Relaxed structures from a DFT study of the reaction O-Ti(OiPr)3* + O3 → O-Ti(OiPr)2(OCMe2-OOOH)* (oxidant's insertion; following O-H* + Ti(OiPr)4 → O-Ti(OiPr)3* + iPrOH; the grafted Ti is bonded to one O and one OH of the surface) on hydroxylated anatase TiO2(001), with 4.7 terminal OH per nm²

They can include metastable forms and reference structures, such as a clean host or a free molecule. Learned potentials proposed many of the starting structures, and made any amorphous part.

A slab (C9H32O84Ti37), relaxed in r2SCAN+rVV10 with the first 63 atoms held:
162
Lattice="11.3252 0 0 0 11.3252 0 0 0 30" pbc="T T F"
H 8.209 0.358 6
H 1.219 0.565 6.51
H 5.074 3.08 6.616
O 7.602 0.597 6.709
H 11.316 2.146 6.725
O 0.296 0.587 6.818
O 3.492 0.589 6.821
H 3.692 1.567 6.768
H 7.426 2.144 6.76
O 11.254 3.138 6.788
O 4.137 3.077 6.883
O 7.269 3.125 6.881
O 0.017 5.879 7.621
O 3.733 5.895 7.627
O 7.56 5.909 7.598
O 11.28 9.149 7.622
O 3.805 9.166 7.598
O 7.571 9.197 7.658
Ti 11.31 4.165 8.206
Ti 3.755 10.856 8.22
Ti 7.536 10.867 8.233
Ti 3.772 4.221 8.28
Ti 7.527 4.213 8.252
Ti 11.322 10.812 8.269
Ti -0.001 7.499 8.414
Ti 3.772 7.538 8.405
Ti 7.549 7.511 8.417
O 9.453 11.131 8.65
O 5.666 11.151 8.643
O 1.91 3.917 8.657
O 9.411 4.004 8.693
O 5.644 4.198 8.778
O 5.663 7.532 8.775
O 9.434 7.519 8.785
O 1.884 7.566 8.78
O 1.871 10.9 8.752
O 3.765 3.738 10.233
O 7.541 3.722 10.218
O 11.323 3.737 10.187
O 7.551 11.246 10.197
O 11.315 11.25 10.237
O 3.781 11.277 10.204
O 3.774 7.502 10.328
O 7.546 7.479 10.333
O 11.324 7.494 10.337
Ti 1.874 3.714 10.639
Ti 9.431 3.734 10.633
Ti 5.655 11.305 10.639
Ti 9.438 11.298 10.65
Ti 5.659 3.75 10.664
Ti 1.887 7.501 10.727
Ti 5.658 7.518 10.728
Ti 9.437 7.51 10.728
Ti 1.89 11.271 10.658
O 1.876 1.839 11.058
O 5.665 1.846 11.06
O 9.434 1.844 11.06
O 1.883 5.615 11.093
O 5.657 5.632 11.125
O 9.435 5.617 11.103
O 1.894 9.389 11.119
O 5.66 9.404 11.093
O 9.427 9.398 11.096
O 1.896 11.29 12.644
O 5.653 11.282 12.599
O 9.434 11.301 12.64
O 1.882 3.725 12.671
O 5.656 3.73 12.692
O 9.433 3.735 12.681
O 1.888 7.499 12.698
O 5.651 7.514 12.699
O 9.426 7.523 12.666
Ti 1.885 9.406 13.045
Ti 5.654 9.409 13.035
Ti 9.433 9.422 13.031
Ti 1.888 1.839 13.11
Ti 5.659 1.826 13.073
Ti 9.452 1.869 13.104
Ti 1.879 5.584 13.114
Ti 5.648 5.588 13.126
Ti 9.426 5.613 13.09
O 3.773 9.431 13.441
O 7.543 9.431 13.435
O 11.32 9.442 13.428
O 7.554 1.839 13.509
O 3.784 1.862 13.52
O 11.323 1.859 13.538
O 7.531 5.621 13.55
O 11.321 5.639 13.524
O 3.76 5.629 13.577
O 5.678 1.336 14.947
O 1.916 1.544 15.038
O 9.436 6.03 14.983
O 1.883 9.404 14.99
O 5.659 9.39 14.99
O 9.433 9.357 14.979
O 9.409 1.668 15.085
O 1.842 5.765 15.123
O 5.663 5.752 15.13
Ti 3.771 9.38 15.365
Ti 7.547 9.379 15.355
Ti 11.318 9.434 15.353
Ti 3.803 1.344 15.482
Ti 0.013 1.444 15.54
Ti 7.545 1.359 15.452
Ti 7.556 6.054 15.514
Ti 11.304 6.1 15.484
Ti 3.772 6.018 15.552
O 3.745 7.71 16.13
O 7.516 7.73 16.144
O 0.035 7.766 16.12
O 7.597 11.02 16.137
O 3.761 10.989 16.185
O 11.293 11.046 16.158
O 4.086 2.456 16.827
O 7.142 2.535 16.818
O 0.122 2.542 16.863
H 3.946 3.458 16.915
H 7.643 4.003 16.949
O 7.925 4.968 16.921
O 10.838 5.045 16.948
O 3.692 4.932 16.992
H 9.867 4.911 17.007
H 6.194 2.538 17.053
H 2.91 4.967 17.663
H 1.998 0.903 17.908
H 1.668 7.03 17.95
Ti 0.435 3.685 18.381
O 1.698 5.067 18.551
H 8.13 5.619 18.641
H 11.168 0.205 18.899
C 1.653 6.47 18.895
C 1.83 1.044 18.984
H 3.809 6.545 19.134
H 10.815 6.596 19.077
O 1.358 2.371 19.16
H 1.119 10.357 19.24
C 0.777 0.051 19.441
H 3.864 1.632 19.371
H 8.016 2.641 19.356
O 10.285 3.89 19.375
O 8.036 6.056 19.512
H 3.564 11.22 19.533
C 3.148 0.888 19.718
C 0.388 6.813 19.653
C 2.905 6.798 19.689
H 9.239 1.483 19.902
H 0.387 7.878 19.896
H 2.931 7.866 19.916
C 8.654 2.357 20.19
O 7.736 4.953 20.354
H 0.593 0.145 20.513
C 9.599 3.489 20.546
H 2.909 6.244 20.63
H 0.335 6.252 20.589
H 3 1.011 20.793
H 8.034 2.104 21.05
O 8.929 4.615 21.101
H 11.252 2.349 21.282
C 10.587 3.131 21.643
H 11.182 4.007 21.902
H 10.057 2.785 22.528

A slab (C9H32O84Ti37), relaxed in r2SCAN+rVV10 with the first 63 atoms held:
162
Lattice="11.3252 0 0 0 11.3252 0 0 0 30" pbc="T T F"
H 8.209 0.358 6
H 1.219 0.565 6.51
H 5.074 3.08 6.616
O 7.602 0.597 6.709
H 11.316 2.146 6.725
O 0.296 0.587 6.818
O 3.492 0.589 6.821
H 3.692 1.567 6.768
H 7.426 2.144 6.76
O 11.254 3.138 6.788
O 4.137 3.077 6.883
O 7.269 3.125 6.881
O 0.017 5.879 7.621
O 3.733 5.895 7.627
O 7.56 5.909 7.598
O 11.28 9.149 7.622
O 3.805 9.166 7.598
O 7.571 9.197 7.658
Ti 11.31 4.165 8.206
Ti 3.755 10.856 8.22
Ti 7.536 10.867 8.233
Ti 3.772 4.221 8.28
Ti 7.527 4.213 8.252
Ti 11.322 10.812 8.269
Ti -0.001 7.499 8.414
Ti 3.772 7.538 8.405
Ti 7.549 7.511 8.417
O 9.453 11.131 8.65
O 5.666 11.151 8.643
O 1.91 3.917 8.657
O 9.411 4.004 8.693
O 5.644 4.198 8.778
O 5.663 7.532 8.775
O 9.434 7.519 8.785
O 1.884 7.566 8.78
O 1.871 10.9 8.752
O 3.765 3.738 10.233
O 7.541 3.722 10.218
O 11.323 3.737 10.187
O 7.551 11.246 10.197
O 11.315 11.25 10.237
O 3.781 11.277 10.204
O 3.774 7.502 10.328
O 7.546 7.479 10.333
O 11.324 7.494 10.337
Ti 1.874 3.714 10.639
Ti 9.431 3.734 10.633
Ti 5.655 11.305 10.639
Ti 9.438 11.298 10.65
Ti 5.659 3.75 10.664
Ti 1.887 7.501 10.727
Ti 5.658 7.518 10.728
Ti 9.437 7.51 10.728
Ti 1.89 11.271 10.658
O 1.876 1.839 11.058
O 5.665 1.846 11.06
O 9.434 1.844 11.06
O 1.883 5.615 11.093
O 5.657 5.632 11.125
O 9.435 5.617 11.103
O 1.894 9.389 11.119
O 5.66 9.404 11.093
O 9.427 9.398 11.096
O 1.902 11.286 12.637
O 5.654 11.285 12.606
O 9.436 11.301 12.638
O 1.883 3.725 12.672
O 5.657 3.732 12.692
O 9.432 3.735 12.681
O 1.881 7.499 12.698
O 5.647 7.515 12.698
O 9.428 7.522 12.67
Ti 1.885 9.403 13.044
Ti 5.651 9.411 13.033
Ti 9.435 9.422 13.031
Ti 1.9 1.835 13.102
Ti 5.665 1.832 13.077
Ti 9.457 1.868 13.1
Ti 1.87 5.582 13.117
Ti 5.642 5.592 13.127
Ti 9.423 5.612 13.094
O 3.771 9.427 13.442
O 7.543 9.432 13.43
O 11.321 9.448 13.431
O 7.562 1.841 13.508
O 0.007 1.857 13.529
O 3.792 1.863 13.518
O 7.525 5.627 13.549
O 11.314 5.634 13.531
O 3.752 5.63 13.58
O 5.688 1.391 14.968
O 1.923 1.489 15.013
O 9.427 6.008 14.994
O 1.883 9.406 14.992
O 5.658 9.392 14.986
O 9.431 9.368 14.979
O 9.425 1.659 15.077
O 1.833 5.763 15.128
O 5.652 5.764 15.128
Ti 7.545 9.393 15.348
Ti 3.769 9.376 15.368
Ti 11.319 9.435 15.356
Ti 3.807 1.336 15.484
Ti 0.03 1.431 15.516
Ti 7.56 1.372 15.455
Ti 7.548 6.073 15.512
Ti 11.297 6.092 15.501
Ti 3.762 6.015 15.554
O 3.74 7.707 16.136
O 7.51 7.749 16.141
O 0.025 7.765 16.117
O 7.589 11.033 16.136
O 3.778 10.981 16.191
O 11.294 11.046 16.169
O 4 2.436 16.842
O 7.268 2.544 16.849
O 0.197 2.577 16.799
H 3.923 3.444 16.913
H 7.689 4.056 17.002
O 3.678 4.924 16.993
O 7.859 5.043 16.967
O 10.83 5.08 16.991
H 9.86 5.016 17.12
H 6.382 2.509 17.245
H 2.895 4.91 17.653
H 2.155 0.989 18.033
H 1.601 6.913 18.053
Ti 0.355 3.603 18.391
O 1.676 4.933 18.599
H 7.269 5.572 18.592
H 8.775 1.517 18.901
C 1.641 6.323 18.98
H 0.257 11.06 18.967
C 1.935 1.088 19.103
H 3.807 6.424 19.127
O 10.097 3.786 19.221
O 1.133 2.251 19.256
H 10.814 6.412 19.273
H 1.787 10.296 19.421
H 3.733 2.195 19.536
O 6.865 5.585 19.489
C 1.166 11.186 19.556
H 3.902 0.44 19.683
C 2.924 6.646 19.726
C 0.411 6.632 19.811
C 3.233 1.284 19.863
C 9.139 1.684 19.915
H 10.128 1.243 20.023
O 7.927 3.625 19.983
H 2.946 7.707 19.987
H 0.407 7.69 20.081
C 9.247 3.179 20.178
O 7.894 5.098 20.282
H 8.455 1.222 20.626
H 2.979 6.063 20.647
H 0.903 11.263 20.614
H 0.425 6.045 20.733
H 3.037 1.354 20.936
C 9.77 3.506 21.567
H 10.77 3.086 21.683
H 9.82 4.585 21.704
H 9.11 3.082 22.323

A slab (C9H32O84Ti37), relaxed in r2SCAN+rVV10 with the first 63 atoms held:
162
Lattice="11.3252 0 0 0 11.3252 0 0 0 30" pbc="T T F"
H 8.209 0.358 6
H 1.219 0.565 6.51
H 5.074 3.08 6.616
O 7.602 0.597 6.709
H 11.316 2.146 6.725
O 0.296 0.587 6.818
O 3.492 0.589 6.821
H 3.692 1.567 6.768
H 7.426 2.144 6.76
O 11.254 3.138 6.788
O 4.137 3.077 6.883
O 7.269 3.125 6.881
O 0.017 5.879 7.621
O 3.733 5.895 7.627
O 7.56 5.909 7.598
O 11.28 9.149 7.622
O 3.805 9.166 7.598
O 7.571 9.197 7.658
Ti 11.31 4.165 8.206
Ti 3.755 10.856 8.22
Ti 7.536 10.867 8.233
Ti 3.772 4.221 8.28
Ti 7.527 4.213 8.252
Ti 11.322 10.812 8.269
Ti -0.001 7.499 8.414
Ti 3.772 7.538 8.405
Ti 7.549 7.511 8.417
O 9.453 11.131 8.65
O 5.666 11.151 8.643
O 1.91 3.917 8.657
O 9.411 4.004 8.693
O 5.644 4.198 8.778
O 5.663 7.532 8.775
O 9.434 7.519 8.785
O 1.884 7.566 8.78
O 1.871 10.9 8.752
O 3.765 3.738 10.233
O 7.541 3.722 10.218
O 11.323 3.737 10.187
O 7.551 11.246 10.197
O 11.315 11.25 10.237
O 3.781 11.277 10.204
O 3.774 7.502 10.328
O 7.546 7.479 10.333
O 11.324 7.494 10.337
Ti 1.874 3.714 10.639
Ti 9.431 3.734 10.633
Ti 5.655 11.305 10.639
Ti 9.438 11.298 10.65
Ti 5.659 3.75 10.664
Ti 1.887 7.501 10.727
Ti 5.658 7.518 10.728
Ti 9.437 7.51 10.728
Ti 1.89 11.271 10.658
O 1.876 1.839 11.058
O 5.665 1.846 11.06
O 9.434 1.844 11.06
O 1.883 5.615 11.093
O 5.657 5.632 11.125
O 9.435 5.617 11.103
O 1.894 9.389 11.119
O 5.66 9.404 11.093
O 9.427 9.398 11.096
O 1.903 11.289 12.64
O 5.651 11.286 12.605
O 9.431 11.301 12.636
O 1.884 3.723 12.67
O 5.663 3.732 12.693
O 9.427 3.732 12.677
O 1.886 7.502 12.698
O 5.651 7.517 12.698
O 9.432 7.518 12.681
Ti 1.889 9.404 13.041
Ti 5.655 9.412 13.032
Ti 9.432 9.419 13.029
Ti 1.898 1.837 13.102
Ti 5.659 1.833 13.076
Ti 9.443 1.867 13.096
Ti 1.877 5.583 13.109
Ti 5.656 5.595 13.13
Ti 9.423 5.605 13.104
O 3.772 9.429 13.441
O 7.543 9.425 13.425
O 11.323 9.453 13.421
O 7.554 1.829 13.507
O 3.784 1.861 13.521
O 11.322 1.852 13.528
O 11.322 5.638 13.515
O 3.761 5.635 13.568
O 7.535 5.636 13.561
O 5.677 1.402 14.97
O 1.913 1.535 15.027
O 9.448 5.889 15.034
O 1.883 9.427 14.991
O 5.66 9.41 14.987
O 9.433 9.392 14.972
O 9.411 1.683 15.082
O 1.846 5.757 15.112
O 5.653 5.757 15.124
Ti 7.546 9.39 15.345
Ti 11.321 9.451 15.337
Ti 3.77 9.393 15.362
Ti 3.797 1.357 15.494
Ti 7.55 1.373 15.46
Ti 0.012 1.455 15.505
Ti 3.774 6.03 15.538
Ti 7.555 6.049 15.548
Ti 11.317 6.082 15.486
O 3.756 7.719 16.096
O 7.542 7.75 16.132
O 0.008 7.762 16.05
O 7.592 11.035 16.134
O 11.282 11.075 16.138
O 3.771 11.007 16.186
O 0.152 2.611 16.802
O 4.015 2.447 16.873
O 7.194 2.523 16.864
H 3.901 3.451 16.93
H 7.624 4.051 17.013
O 3.674 4.947 16.991
O 7.777 5.036 16.995
H 6.253 2.522 17.116
O 11.037 5.181 17.112
H 10.087 5.15 17.33
H 2.927 4.989 17.662
H 1.689 0.616 17.888
H 0.85 6.804 18.256
Ti 0.404 3.48 18.447
O 1.408 7.572 18.48
O 1.788 4.737 18.816
H 8.877 1.529 18.864
C 1.574 0.712 18.975
H 10.925 11.17 18.958
H 3.655 1.231 19.206
O 1.092 2.031 19.228
H 0.909 10.01 19.227
O 10.187 3.797 19.28
H 8.172 3.846 19.43
H 4.413 4.559 19.386
H 3.291 10.842 19.448
C 0.559 11.019 19.454
C 2.932 0.532 19.627
O 1.714 7.322 19.849
C 8.877 1.872 19.901
O 2.864 6.454 19.905
C 9.011 3.38 19.963
C 2.425 5.095 20.026
H 3.506 3.268 20.206
C 3.73 4.334 20.204
H 9.705 1.397 20.431
H 7.939 1.557 20.362
H 0.418 11.101 20.535
H 2.858 0.687 20.706
H 0.549 5.446 21.026
H 4.199 4.608 21.148
C 1.48 4.911 21.199
H 1.264 3.848 21.323
C 9.055 3.905 21.386
H 9.163 4.99 21.395
H 9.896 3.463 21.925
H 8.133 3.646 21.91
H 1.944 5.286 22.111
